Relaxed point defects in GaIn3O6 (Ia-3)

Each is one defect in a periodic cell, named by the atoms that it adds and removes. Nearby atoms may have rearranged, and its site needn't be the most stable one. Unless it was free, the lattice is the bulk crystal's, which may come from another functional.

One interstitial In atom (Ga8In25O48, charge +3), loosely relaxed in r2SCAN:
81
Lattice="0 0 -9.9351 0 9.9351 0 9.9351 0 0" pbc="T T T"
In 5.02 2.496 -9.629
In 9.914 7.485 -9.595
O 3.435 1.107 -8.872
O 9.005 1.528 -8.774
O 1.09 3.423 -8.814
O 6.63 3.75 -8.778
O 1.601 6.227 -8.766
O 3.81 8.24 -8.761
O 8.25 8.685 -8.765
O 6.121 6.57 -8.74
In 1.339 1.325 -8.598
O 1.162 9 -8.407
O 6.232 1.169 -8.337
O 3.806 3.851 -8.336
O 8.718 6.133 -8.327
In 5.396 5 -7.459
Ga 7.4 7.398 -7.454
In 4.653 9.888 -7.503
Ga 7.415 2.49 -7.409
In 0.309 5.016 -7.438
Ga 2.529 7.413 -7.445
In 9.36 9.736 -7.3
Ga 2.93 2.949 -7.01
O 8.743 3.766 -6.588
O 3.764 6.084 -6.592
O 6.161 8.759 -6.597
O 1.103 1.066 -6.502
O 6.087 3.343 -6.173
O 1.158 6.627 -6.186
O 3.348 8.744 -6.171
O 8.241 1.175 -6.127
O 3.838 1.614 -6.146
O 1.602 3.801 -6.085
O 6.582 6.163 -6.118
O 8.679 8.19 -6.11
In 9.884 2.433 -5.281
In 4.966 7.443 -5.328
In 7.442 4.61 -4.97
In 2.495 0.312 -4.923
In 2.477 5.393 -4.936
In 7.401 9.541 -4.924
In 9.926 7.449 -4.583
In 4.998 2.476 -4.549
O 3.344 3.764 -3.851
O 6.571 1.196 -3.818
O 8.759 3.342 -3.774
O 8.295 6.179 -3.826
O 3.819 6.581 -3.775
O 6.112 8.293 -3.758
O 1.61 8.718 -3.802
O 1.169 1.601 -3.704
O 6.163 3.816 -3.357
O 1.197 6.119 -3.366
O 3.751 1.157 -3.315
O 8.724 8.778 -3.338
Ga 2.493 2.529 -2.524
Ga 7.4 2.482 -2.536
In 4.612 4.965 -2.497
In 9.543 5.012 -2.534
Ga 2.484 7.401 -2.54
Ga 7.445 7.444 -2.493
In 5.354 9.926 -2.489
In 0.342 9.912 -2.449
O 8.687 1.172 -1.685
O 1.177 3.809 -1.689
O 3.829 8.679 -1.746
O 6.181 6.109 -1.644
O 8.197 3.824 -1.254
O 1.174 8.247 -1.251
O 6.135 1.608 -1.221
O 3.768 3.347 -1.196
O 3.343 6.161 -1.181
O 8.78 6.597 -1.213
O 6.599 8.723 -1.158
O 1.526 1.158 -0.931
In 9.743 2.633 -0.57
In 5.014 7.4 -0.396
In 2.638 9.36 -0.201
In 2.438 4.655 -0.051
In 7.488 0.341 -0.024
In 7.451 5.352 -0.011

One interstitial In atom (Ga8In25O48, charge +1), loosely relaxed in r2SCAN:
81
Lattice="0 0 -9.9351 0 9.9351 0 9.9351 0 0" pbc="T T T"
In 5.03 2.51 -9.638
In 9.922 7.485 -9.575
O 3.648 0.968 -9.099
O 0.842 3.647 -8.969
O 8.996 1.524 -8.755
O 6.635 3.766 -8.778
O 6.129 6.579 -8.75
O 8.247 8.687 -8.776
O 1.614 6.266 -8.748
O 3.81 8.189 -8.743
In 1.46 1.459 -8.48
O 3.807 3.886 -8.376
O 1.181 8.998 -8.415
O 6.266 1.188 -8.326
O 8.707 6.156 -8.306
In 5.374 5.009 -7.472
Ga 7.403 7.408 -7.452
In 4.666 9.88 -7.539
Ga 7.42 2.491 -7.408
In 0.301 5.028 -7.427
Ga 2.531 7.418 -7.444
In 9.363 9.758 -7.325
Ga 2.898 2.896 -7.043
O 8.736 3.768 -6.568
O 3.757 6.071 -6.571
O 6.157 8.752 -6.604
O 0.967 0.84 -6.29
O 6.073 3.364 -6.181
O 1.159 6.632 -6.171
O 3.368 8.734 -6.168
O 8.189 1.193 -6.127
O 3.885 1.562 -6.133
O 1.564 3.803 -6.052
O 6.573 6.164 -6.121
O 8.668 8.194 -6.114
In 9.88 2.398 -5.271
In 4.96 7.44 -5.326
In 7.441 4.61 -4.979
In 2.509 0.299 -4.908
In 2.465 5.372 -4.928
In 7.403 9.54 -4.938
In 5.011 2.463 -4.564
In 9.932 7.47 -4.588
O 3.366 3.755 -3.866
O 6.581 1.186 -3.807
O 8.753 3.334 -3.78
O 8.296 6.179 -3.827
O 3.816 6.57 -3.773
O 6.11 8.295 -3.757
O 1.631 8.705 -3.779
O 1.189 1.61 -3.67
O 6.165 3.815 -3.367
O 1.188 6.127 -3.358
O 3.766 1.157 -3.303
O 8.731 8.781 -3.336
Ga 2.493 2.529 -2.519
Ga 7.409 2.485 -2.535
In 4.613 4.958 -2.497
In 9.542 4.997 -2.535
Ga 2.486 7.4 -2.529
Ga 7.45 7.448 -2.488
In 0.361 9.92 -2.45
In 5.349 9.93 -2.465
O 8.687 1.16 -1.689
O 1.194 3.807 -1.749
O 3.824 8.665 -1.743
O 6.181 6.109 -1.641
O 8.194 3.821 -1.269
O 6.157 1.629 -1.231
O 3.769 3.369 -1.203
O 3.334 6.155 -1.186
O 8.784 6.598 -1.206
O 1.162 8.246 -1.249
O 6.601 8.729 -1.154
O 1.522 1.18 -0.937
In 9.758 2.611 -0.574
In 4.999 7.4 -0.396
In 2.613 9.361 -0.179
In 2.399 4.665 -0.058
In 7.485 0.359 -0.015
In 7.472 5.348 -0.005

One interstitial In atom (Ga8In25O48, charge +2, atomic moments summing to 0.8 μB), loosely relaxed in r2SCAN:
81
Lattice="0 0 -9.9351 0 9.9351 0 9.9351 0 0" pbc="T T T"
In 5.022 2.498 -9.633
In 9.918 7.488 -9.592
O 3.481 1.076 -8.922
O 1.019 3.479 -8.859
O 8.995 1.538 -8.755
O 6.633 3.752 -8.781
O 1.599 6.239 -8.767
O 3.812 8.229 -8.762
O 8.255 8.686 -8.768
O 6.125 6.574 -8.744
In 1.393 1.389 -8.542
O 3.802 3.859 -8.351
O 1.18 8.997 -8.4
O 6.24 1.168 -8.339
O 8.713 6.138 -8.324
In 5.393 5.003 -7.467
Ga 2.52 7.422 -7.452
Ga 7.404 7.4 -7.455
In 4.661 9.879 -7.513
Ga 7.426 2.482 -7.418
In 0.305 5.019 -7.439
In 9.373 9.74 -7.308
Ga 2.962 2.962 -6.98
O 8.738 3.765 -6.582
O 3.759 6.076 -6.59
O 6.164 8.752 -6.601
O 1.075 1.013 -6.454
O 6.079 3.343 -6.179
O 1.155 6.628 -6.184
O 3.354 8.736 -6.171
O 8.23 1.173 -6.125
O 3.857 1.589 -6.141
O 1.59 3.797 -6.081
O 6.58 6.162 -6.12
O 8.679 8.191 -6.115
In 9.88 2.423 -5.275
In 4.962 7.438 -5.331
In 7.439 4.606 -4.976
In 2.498 0.304 -4.917
In 2.469 5.389 -4.933
In 7.401 9.54 -4.929
In 9.926 7.454 -4.586
In 5.005 2.467 -4.547
O 3.345 3.757 -3.861
O 6.577 1.192 -3.811
O 8.753 3.338 -3.773
O 8.293 6.177 -3.828
O 3.817 6.579 -3.775
O 6.11 8.292 -3.76
O 1.613 8.713 -3.797
O 1.169 1.597 -3.696
O 6.163 3.815 -3.359
O 1.193 6.124 -3.363
O 3.753 1.154 -3.309
O 8.724 8.778 -3.337
Ga 2.485 2.519 -2.514
Ga 7.402 2.481 -2.532
In 4.607 4.96 -2.5
In 9.541 5.008 -2.536
Ga 2.482 7.404 -2.537
Ga 7.445 7.443 -2.493
In 5.352 9.924 -2.483
In 0.344 9.917 -2.447
O 8.687 1.168 -1.68
O 1.175 3.811 -1.707
O 3.823 8.678 -1.745
O 6.178 6.109 -1.645
O 8.194 3.821 -1.258
O 6.139 1.611 -1.225
O 3.767 3.354 -1.201
O 3.337 6.163 -1.187
O 8.779 6.598 -1.213
O 1.17 8.253 -1.25
O 6.599 8.723 -1.158
O 1.535 1.178 -0.938
In 9.743 2.628 -0.562
In 5.008 7.399 -0.397
In 2.629 9.373 -0.196
In 2.425 4.661 -0.058
In 7.489 0.344 -0.02
In 7.455 5.351 -0.012

O in place of one Ga atom (Ga7In24O49, charge +1, atomic moments summing to 1.8 μB), loosely relaxed in r2SCAN:
80
Lattice="0 0 -9.9351 0 9.9351 0 9.9351 0 0" pbc="T T T"
In 7.439 0.373 -9.93
In 7.449 5.343 -9.933
In 4.986 2.506 -9.559
In 9.912 7.482 -9.569
O 3.527 1.125 -8.896
O 0.903 3.64 -8.912
O 6.653 3.761 -8.754
O 1.585 6.279 -8.764
O 8.269 8.715 -8.804
O 8.825 1.602 -8.701
O 3.924 4.166 -8.707
O 6.13 6.612 -8.736
O 3.77 8.28 -8.735
O 6.239 1.175 -8.275
O 8.698 6.16 -8.298
O 1.187 8.894 -8.263
Ga 7.474 2.51 -7.466
In 5.381 4.984 -7.465
Ga 2.462 7.431 -7.466
Ga 7.423 7.446 -7.466
In 4.637 9.896 -7.486
In 9.467 9.871 -7.488
In 0.292 4.998 -7.448
O 2.091 2.276 -7.273
O 1.458 1.301 -6.809
O 3.733 6.008 -6.608
O 6.182 8.746 -6.596
O 8.691 3.793 -6.544
O 6.1 3.338 -6.177
O 8.76 8.289 -6.169
O 8.477 1.155 -6.069
O 1.477 3.761 -6.052
O 6.571 6.166 -6.116
O 1.136 6.537 -6.145
O 3.293 8.59 -6.137
O 4.11 1.199 -5.895
In 4.967 7.42 -5.338
In 9.865 2.523 -5.209
In 7.431 9.561 -4.953
In 7.405 4.613 -4.946
In 2.472 5.306 -4.942
In 2.703 0.206 -4.77
In 5.002 2.466 -4.566
In 9.909 7.427 -4.601
O 1.188 1.496 -3.901
O 6.63 1.196 -3.769
O 3.336 3.733 -3.813
O 8.279 6.169 -3.801
O 3.804 6.56 -3.793
O 6.102 8.312 -3.761
O 1.621 8.685 -3.767
O 8.735 3.367 -3.717
O 6.151 3.81 -3.33
O 1.181 6.125 -3.335
O 8.722 8.759 -3.349
O 3.775 1.2 -3.167
Ga 2.473 2.477 -2.464
Ga 7.427 2.491 -2.451
In 4.595 4.978 -2.484
In 9.545 4.99 -2.469
Ga 2.461 7.436 -2.466
Ga 7.425 7.451 -2.475
In 0.33 9.917 -2.482
In 5.353 9.932 -2.439
O 1.188 3.771 -1.739
O 8.717 1.154 -1.62
O 6.148 6.131 -1.612
O 3.761 8.751 -1.644
O 1.584 1.213 -1.186
O 6.133 1.643 -1.177
O 3.802 3.381 -1.198
O 8.278 3.776 -1.168
O 3.292 6.186 -1.208
O 8.765 6.601 -1.198
O 1.142 8.338 -1.174
O 6.583 8.729 -1.144
In 9.896 2.492 -0.396
In 4.937 7.432 -0.353
In 2.356 4.689 -0.071
In 2.5 9.594 -0.031

O in place of one Ga atom (Ga7In24O49, charge -1), loosely relaxed in r2SCAN:
80
Lattice="0 0 -9.9351 0 9.9351 0 9.9351 0 0" pbc="T T T"
In 7.435 0.367 -9.917
In 7.473 5.319 -9.918
In 4.973 2.536 -9.602
In 0.012 7.444 -9.568
O 3.628 1.056 -9.007
O 0.948 3.599 -8.909
O 4.114 4.284 -8.868
O 1.631 6.218 -8.773
O 8.308 8.721 -8.789
O 8.813 1.581 -8.724
O 6.76 3.755 -8.703
O 6.183 6.633 -8.739
O 3.798 8.214 -8.736
O 6.208 1.184 -8.283
O 8.739 6.143 -8.297
O 1.219 8.779 -8.317
In 4.619 9.895 -7.569
Ga 7.477 2.467 -7.457
In 0.355 4.948 -7.499
In 5.369 5.001 -7.464
Ga 2.489 7.424 -7.493
Ga 7.453 7.445 -7.466
In 9.535 9.884 -7.458
O 2.869 2.942 -6.818
O 3.755 6.135 -6.569
O 6.153 8.776 -6.604
O 8.822 3.796 -6.506
O 0.954 0.821 -6.246
O 6.1 3.346 -6.159
O 1.141 6.496 -6.159
O 8.729 8.263 -6.159
O 8.188 1.198 -6.144
O 3.556 1.863 -6.089
O 1.754 3.59 -6.057
O 6.59 6.167 -6.117
O 3.399 8.802 -6.146
In 9.869 2.341 -5.286
In 4.97 7.465 -5.333
In 7.457 4.593 -4.972
In 7.425 9.563 -4.967
In 2.425 0.295 -4.928
In 2.515 5.36 -4.944
In 4.989 2.514 -4.56
In 9.91 7.427 -4.611
O 3.365 3.78 -3.858
O 6.578 1.197 -3.792
O 8.751 3.307 -3.768
O 8.292 6.155 -3.798
O 3.825 6.608 -3.769
O 6.127 8.306 -3.759
O 1.6 8.671 -3.783
O 1.155 1.612 -3.682
O 3.781 1.106 -3.434
O 1.185 6.106 -3.366
O 6.178 3.824 -3.332
O 8.719 8.766 -3.342
Ga 2.456 2.463 -2.5
Ga 7.443 2.477 -2.467
In 4.584 4.939 -2.465
In 9.558 4.946 -2.497
Ga 2.473 7.436 -2.48
Ga 7.435 7.443 -2.464
In 5.317 9.929 -2.46
In 0.343 9.912 -2.45
O 1.182 3.784 -1.721
O 8.709 1.143 -1.617
O 6.156 6.107 -1.611
O 3.763 8.748 -1.637
O 3.767 3.252 -1.335
O 6.135 1.63 -1.203
O 8.278 3.766 -1.193
O 3.292 6.164 -1.223
O 8.774 6.584 -1.203
O 1.15 8.298 -1.2
O 1.59 1.183 -1.138
O 6.576 8.725 -1.147
In 9.912 2.485 -0.38
In 4.938 7.39 -0.361
In 2.426 4.6 -0.06
In 2.493 9.568 -0.014

O in place of one Ga atom (Ga7In24O49, charge -3), loosely relaxed in r2SCAN:
80
Lattice="0 0 -9.9351 0 9.9351 0 9.9351 0 0" pbc="T T T"
In 7.425 0.396 -9.927
In 4.934 2.544 -9.587
In 9.922 7.468 -9.59
O 3.648 1.002 -9.08
O 0.885 3.657 -8.915
O 6.658 3.774 -8.77
O 1.59 6.253 -8.779
O 6.136 6.593 -8.794
O 3.755 8.195 -8.792
O 8.29 8.732 -8.824
O 8.794 1.605 -8.734
O 3.908 4.08 -8.619
O 1.17 8.845 -8.386
O 6.209 1.19 -8.312
O 8.713 6.155 -8.315
In 4.622 9.858 -7.6
Ga 7.416 2.494 -7.459
In 5.311 4.992 -7.476
Ga 7.439 7.425 -7.486
Ga 2.427 7.472 -7.486
In 9.521 9.927 -7.458
In 0.325 4.971 -7.422
O 6.158 8.652 -6.741
O 8.63 3.799 -6.612
O 3.722 6.117 -6.588
O 0.972 0.886 -6.277
O 8.184 1.227 -6.156
O 3.823 1.559 -6.152
O 6.034 3.379 -6.16
O 1.12 6.705 -6.199
O 8.691 8.32 -6.18
O 3.267 8.715 -6.231
O 6.554 6.158 -6.136
O 1.291 3.959 -5.869
O 4.956 0.633 -5.555
In 4.904 7.494 -5.395
In 9.904 2.457 -5.334
In 7.32 9.63 -5.05
In 2.476 0.35 -4.967
In 7.429 4.606 -4.999
In 2.438 5.376 -4.981
In 9.904 7.521 -4.639
In 5.004 2.527 -4.526
O 3.365 3.806 -3.878
O 8.738 3.356 -3.779
O 8.283 6.2 -3.839
O 3.784 6.634 -3.797
O 6.089 8.351 -3.821
O 1.616 8.754 -3.797
O 6.679 1.233 -3.69
O 1.147 1.655 -3.705
O 1.159 6.195 -3.36
O 8.698 8.817 -3.375
O 3.723 1.221 -3.29
O 6.176 3.867 -3.321
In 0.336 0.043 -2.501
In 5.305 0.057 -2.488
Ga 2.451 2.516 -2.5
Ga 7.458 2.508 -2.462
In 4.556 4.988 -2.507
In 9.559 4.982 -2.543
Ga 2.454 7.471 -2.514
Ga 7.429 7.489 -2.524
O 1.182 3.829 -1.73
O 6.146 6.155 -1.671
O 3.759 8.762 -1.69
O 8.72 1.175 -1.6
O 3.763 3.364 -1.289
O 6.126 1.677 -1.185
O 8.289 3.801 -1.205
O 3.285 6.188 -1.217
O 8.75 6.611 -1.23
O 1.124 8.326 -1.242
O 6.564 8.762 -1.191
O 1.572 1.226 -1.136
In 9.91 2.512 -0.374
In 4.937 7.432 -0.406
In 2.466 9.565 -0.059
In 2.42 4.633 -0.013
In 7.453 5.333 -0.013

O in place of one Ga atom (Ga7In24O49, charge -5), loosely relaxed in r2SCAN:
80
Lattice="0 0 -9.9351 0 9.9351 0 9.9351 0 0" pbc="T T T"
In 4.931 2.559 -9.613
In 9.92 7.504 -9.619
O 3.62 1.06 -9.068
O 0.88 3.682 -8.908
O 8.273 8.736 -8.853
O 6.656 3.775 -8.785
O 1.576 6.276 -8.807
O 6.136 6.578 -8.808
O 3.756 8.236 -8.835
O 8.78 1.6 -8.736
O 3.917 4.118 -8.624
O 1.133 8.887 -8.435
O 6.179 1.217 -8.304
O 8.712 6.171 -8.341
Ga 2.431 7.503 -7.55
Ga 7.404 2.493 -7.466
In 5.307 5.008 -7.456
Ga 7.391 7.438 -7.51
In 4.517 0.159 -7.387
In 0.298 4.995 -7.416
In 9.48 9.909 -7.446
O 6.11 8.696 -6.854
O 8.622 3.777 -6.637
O 3.728 6.161 -6.591
O 3.147 8.745 -6.344
O 8.118 1.195 -6.168
O 3.704 1.738 -6.185
O 6.053 3.366 -6.185
O 6.552 6.17 -6.155
O 1.117 6.723 -6.238
O 8.643 8.291 -6.193
O 0.875 0.748 -6.13
O 1.184 4.021 -5.796
In 4.862 7.646 -5.38
In 9.886 2.418 -5.328
In 7.222 9.564 -5.054
In 2.612 0.416 -4.956
In 7.413 4.603 -5.009
In 2.463 5.395 -5.005
O 4.906 9.781 -4.821
In 0.019 7.571 -4.666
In 4.952 2.368 -4.643
O 3.363 3.849 -3.888
O 8.389 6.143 -3.88
O 8.733 3.338 -3.79
O 3.796 6.663 -3.813
O 6.309 8.043 -3.772
O 1.685 8.796 -3.809
O 6.737 1.251 -3.717
O 1.174 1.716 -3.686
O 6.145 3.822 -3.388
O 1.194 6.224 -3.371
O 8.785 8.814 -3.371
O 3.729 1.336 -3.135
In 5.31 9.897 -2.659
In 4.585 4.997 -2.552
In 9.604 4.954 -2.595
In 0.379 0.082 -2.527
Ga 7.438 2.508 -2.478
Ga 2.47 2.582 -2.493
Ga 7.522 7.425 -2.515
Ga 2.479 7.494 -2.533
O 1.191 3.858 -1.701
O 3.782 8.765 -1.715
O 8.728 1.173 -1.597
O 6.174 6.095 -1.629
O 3.77 3.439 -1.269
O 1.148 8.346 -1.258
O 6.124 1.675 -1.204
O 8.306 3.799 -1.224
O 3.305 6.21 -1.235
O 8.792 6.583 -1.244
O 6.575 8.756 -1.215
O 1.563 1.252 -1.108
In 9.904 2.512 -0.363
In 4.958 7.454 -0.412
In 2.509 9.586 -0.075
In 7.381 0.4 -0.009
In 2.431 4.673 -0.012
In 7.462 5.317 -0.018

O in place of one Ga atom (Ga7In24O49, charge -2, atomic moments summing to 0.9 μB), loosely relaxed in r2SCAN:
80
Lattice="0 0 -9.9351 0 9.9351 0 9.9351 0 0" pbc="T T T"
In 7.444 0.365 -9.916
In 7.483 5.312 -9.905
In 4.976 2.544 -9.621
In 0.011 7.443 -9.55
O 3.723 0.973 -9.12
O 0.871 3.665 -8.926
O 4.031 4.207 -8.796
O 8.307 8.719 -8.78
O 8.828 1.572 -8.733
O 6.699 3.751 -8.741
O 1.62 6.237 -8.747
O 6.176 6.616 -8.74
O 3.783 8.174 -8.737
O 6.236 1.184 -8.29
O 8.737 6.151 -8.269
O 1.213 8.836 -8.346
In 4.657 9.841 -7.613
Ga 7.463 2.476 -7.455
In 5.339 4.984 -7.457
Ga 2.47 7.446 -7.464
Ga 7.457 7.438 -7.451
In 0.34 4.963 -7.403
In 9.548 9.909 -7.441
O 3.343 2.709 -6.796
O 8.646 3.773 -6.595
O 3.757 6.118 -6.563
O 6.162 8.754 -6.611
O 1.002 0.874 -6.265
O 3.902 1.581 -6.211
O 1.19 6.723 -6.167
O 8.723 8.282 -6.153
O 8.207 1.191 -6.139
O 6.054 3.362 -6.15
O 6.58 6.167 -6.116
O 3.419 8.783 -6.147
O 1.254 3.97 -5.818
In 9.907 2.424 -5.312
In 4.958 7.446 -5.331
In 7.449 4.583 -4.988
In 2.468 5.348 -4.961
In 7.427 9.567 -4.971
In 2.444 0.285 -4.943
In 9.922 7.458 -4.606
In 5.007 2.502 -4.545
O 3.378 3.744 -3.883
O 6.582 1.184 -3.781
O 8.728 3.296 -3.767
O 8.292 6.158 -3.81
O 3.803 6.583 -3.768
O 6.122 8.302 -3.763
O 1.614 8.7 -3.764
O 1.168 1.606 -3.688
O 3.777 1.099 -3.431
O 6.18 3.828 -3.32
O 1.174 6.147 -3.335
O 8.718 8.767 -3.332
Ga 2.449 2.476 -2.514
Ga 7.449 2.482 -2.473
In 4.569 4.935 -2.48
In 9.558 4.941 -2.525
Ga 2.459 7.426 -2.483
Ga 7.438 7.433 -2.467
In 0.347 9.932 -2.461
In 5.314 9.925 -2.452
O 1.183 3.782 -1.739
O 8.71 1.146 -1.618
O 6.15 6.106 -1.619
O 3.762 8.723 -1.648
O 3.757 3.272 -1.33
O 6.143 1.632 -1.213
O 8.282 3.769 -1.197
O 3.286 6.151 -1.212
O 8.767 6.577 -1.193
O 1.137 8.294 -1.203
O 1.585 1.191 -1.124
O 6.573 8.721 -1.145
In 9.911 2.487 -0.379
In 4.938 7.377 -0.366
In 2.394 4.617 -0.038
In 2.479 9.546 -0.032

O in place of one Ga atom (Ga7In24O49, charge -4, atomic moments summing to 0.9 μB), relaxed in r2SCAN:
80
Lattice="0 0 -9.9351 0 9.9351 0 9.9351 0 0" pbc="T T T"
In 4.928 2.55 -9.599
In 9.918 7.492 -9.616
O 3.611 1.049 -9.05
O 0.881 3.677 -8.917
O 6.654 3.776 -8.777
O 1.581 6.27 -8.804
O 6.13 6.581 -8.811
O 3.762 8.234 -8.827
O 8.281 8.737 -8.846
O 8.781 1.608 -8.733
O 3.902 4.083 -8.6
O 1.145 8.871 -8.425
O 6.185 1.202 -8.299
O 8.71 6.164 -8.338
In 4.557 0.028 -7.488
Ga 7.409 2.496 -7.463
In 5.307 5.003 -7.466
Ga 7.414 7.428 -7.512
Ga 2.42 7.488 -7.537
In 9.502 9.92 -7.454
In 0.308 4.983 -7.422
O 6.134 8.672 -6.828
O 8.625 3.793 -6.619
O 3.723 6.148 -6.601
O 3.169 8.719 -6.316
O 0.926 0.811 -6.192
O 8.15 1.214 -6.165
O 6.041 3.362 -6.169
O 1.107 6.705 -6.226
O 8.66 8.305 -6.194
O 3.834 1.573 -6.134
O 6.547 6.169 -6.149
O 1.267 3.971 -5.862
In 4.87 7.599 -5.406
In 9.9 2.442 -5.33
In 7.271 9.601 -5.062
In 7.413 4.609 -5.004
In 2.452 5.388 -5.005
In 2.55 0.372 -4.943
O 4.93 9.922 -4.942
In 9.927 7.549 -4.659
In 4.99 2.419 -4.577
O 3.376 3.834 -3.899
O 8.332 6.179 -3.862
O 8.742 3.36 -3.786
O 3.789 6.667 -3.819
O 6.217 8.18 -3.791
O 1.649 8.775 -3.805
O 6.734 1.258 -3.7
O 1.163 1.692 -3.694
O 6.16 3.842 -3.358
O 1.179 6.21 -3.376
O 8.746 8.823 -3.38
O 3.714 1.315 -3.169
In 5.311 0.019 -2.598
In 9.581 4.978 -2.572
In 0.355 0.071 -2.514
Ga 7.453 2.517 -2.464
Ga 2.456 2.569 -2.49
In 4.572 5.002 -2.544
Ga 2.468 7.487 -2.529
Ga 7.477 7.464 -2.525
O 1.187 3.855 -1.715
O 6.162 6.131 -1.659
O 3.775 8.776 -1.721
O 8.723 1.18 -1.594
O 3.77 3.424 -1.273
O 1.141 8.342 -1.257
O 6.121 1.676 -1.194
O 8.298 3.806 -1.215
O 3.299 6.209 -1.234
O 8.768 6.604 -1.245
O 6.57 8.767 -1.213
O 1.562 1.248 -1.118
In 9.904 2.517 -0.367
In 4.95 7.457 -0.42
In 2.493 9.587 -0.075
In 7.396 0.401 0
In 2.433 4.661 -0.01
In 7.451 5.327 -0.022

O in place of one In atom (Ga8In23O49, charge +1, atomic moments summing to 1.7 μB), loosely relaxed in r2SCAN:
80
Lattice="0 0 -9.9351 0 9.9351 0 9.9351 0 0" pbc="T T T"
In 2.513 9.574 -9.844
In 0.02 7.426 -9.617
In 4.887 2.431 -9.539
O 3.277 1.278 -8.762
O 1.601 6.154 -8.787
O 6.142 6.543 -8.752
O 8.306 8.698 -8.8
O 8.674 1.618 -8.735
O 1.118 3.349 -8.733
O 6.56 3.645 -8.747
O 3.72 8.158 -8.744
O 8.736 6.07 -8.361
O 3.742 3.842 -8.337
O 1.148 8.763 -8.313
O 6.152 0.905 -8.179
In 9.542 0.001 -7.457
Ga 2.444 2.504 -7.459
In 0.372 4.97 -7.453
In 5.295 4.968 -7.453
Ga 7.529 7.36 -7.525
O 5.333 9.907 -7.477
Ga 7.536 2.581 -7.381
Ga 2.446 7.436 -7.445
O 6.165 8.997 -6.748
O 1.146 1.176 -6.596
O 3.742 6.091 -6.569
O 8.739 3.865 -6.544
O 3.718 1.775 -6.168
O 6.143 3.388 -6.157
O 6.56 6.285 -6.156
O 1.119 6.588 -6.173
O 8.677 8.322 -6.174
O 8.304 1.237 -6.113
O 1.599 3.783 -6.117
O 3.281 8.659 -6.144
In 4.886 7.506 -5.371
In 0.02 2.508 -5.287
In 2.513 0.356 -5.065
In 2.468 5.336 -4.951
In 7.428 4.666 -4.947
In 7.508 9.646 -4.89
In 4.97 2.5 -4.614
In 0.002 7.47 -4.617
O 6.123 8.359 -3.87
O 6.592 1.234 -3.754
O 1.191 1.605 -3.768
O 8.764 3.369 -3.759
O 3.342 3.769 -3.807
O 8.311 6.194 -3.819
O 3.811 6.607 -3.76
O 1.651 8.74 -3.84
O 3.775 1.148 -3.392
O 6.166 3.816 -3.34
O 1.196 6.147 -3.344
O 8.759 8.783 -3.333
In 0.424 0 -2.484
In 5.306 0 -2.488
Ga 2.497 2.473 -2.49
Ga 7.451 2.503 -2.469
In 4.594 4.967 -2.487
In 9.585 4.97 -2.487
Ga 7.453 7.433 -2.506
Ga 2.496 7.463 -2.483
O 8.76 1.155 -1.64
O 1.197 3.791 -1.631
O 6.167 6.118 -1.638
O 3.776 8.787 -1.582
O 3.81 3.33 -1.213
O 8.31 3.745 -1.157
O 3.342 6.166 -1.17
O 8.764 6.569 -1.214
O 1.19 8.327 -1.203
O 6.593 8.7 -1.223
O 1.653 1.198 -1.128
O 6.123 1.577 -1.106
In 0.001 2.47 -0.357
In 4.97 7.432 -0.362
In 7.509 0.289 -0.087
In 2.469 4.602 -0.02
In 7.427 5.271 -0.025

O in place of one In atom (Ga8In23O49, charge -1), loosely relaxed in r2SCAN:
80
Lattice="0 0 -9.9351 0 9.9351 0 9.9351 0 0" pbc="T T T"
In 2.551 9.571 -9.827
In 0.034 7.426 -9.606
In 4.873 2.395 -9.516
O 3.274 1.286 -8.805
O 6.559 3.652 -8.761
O 1.58 6.137 -8.787
O 6.147 6.538 -8.755
O 3.681 8.097 -8.821
O 8.319 8.703 -8.813
O 8.709 1.618 -8.739
O 1.128 3.34 -8.728
O 3.753 3.854 -8.337
O 8.725 6.086 -8.349
O 1.144 8.765 -8.307
O 6.25 0.974 -8.163
Ga 2.498 2.453 -7.454
In 0.369 4.966 -7.455
In 5.303 4.968 -7.456
Ga 7.497 7.402 -7.528
Ga 2.504 7.482 -7.457
In 9.552 9.934 -7.457
O 5.41 0.035 -7.403
Ga 7.495 2.531 -7.385
O 6.254 8.966 -6.732
O 1.141 1.168 -6.603
O 8.724 3.846 -6.561
O 3.756 6.081 -6.571
O 6.145 3.397 -6.156
O 1.134 6.594 -6.184
O 8.711 8.315 -6.174
O 8.318 1.229 -6.1
O 3.676 1.839 -6.091
O 1.578 3.795 -6.12
O 6.562 6.287 -6.149
O 3.282 8.654 -6.108
In 4.875 7.54 -5.393
In 0.032 2.505 -5.303
In 2.549 0.361 -5.083
In 7.425 4.659 -4.96
In 2.475 5.336 -4.971
In 7.488 9.63 -4.914
In 4.928 2.507 -4.622
In 0.02 7.479 -4.626
O 6.122 8.344 -3.852
O 6.583 1.23 -3.769
O 1.182 1.609 -3.774
O 8.759 3.368 -3.765
O 3.31 3.789 -3.775
O 8.31 6.188 -3.82
O 3.813 6.605 -3.775
O 1.629 8.752 -3.825
O 1.188 6.142 -3.354
O 3.773 1.159 -3.343
O 6.156 3.814 -3.343
O 8.743 8.777 -3.334
Ga 2.49 2.461 -2.481
Ga 7.439 2.496 -2.473
In 4.578 4.966 -2.489
In 9.583 4.968 -2.489
Ga 7.44 7.437 -2.504
Ga 2.491 7.472 -2.494
In 0.418 9.933 -2.487
In 5.303 9.933 -2.489
O 8.741 1.154 -1.641
O 1.186 3.791 -1.625
O 6.157 6.118 -1.635
O 3.774 8.776 -1.632
O 3.811 3.33 -1.201
O 8.31 3.746 -1.159
O 3.31 6.143 -1.204
O 8.76 6.568 -1.212
O 1.183 8.321 -1.2
O 6.584 8.702 -1.206
O 1.627 1.181 -1.147
O 6.121 1.585 -1.119
In 0.017 2.456 -0.353
In 4.928 7.424 -0.356
In 7.486 0.302 -0.059
In 2.472 4.597 -0.006
In 7.427 5.274 -0.017
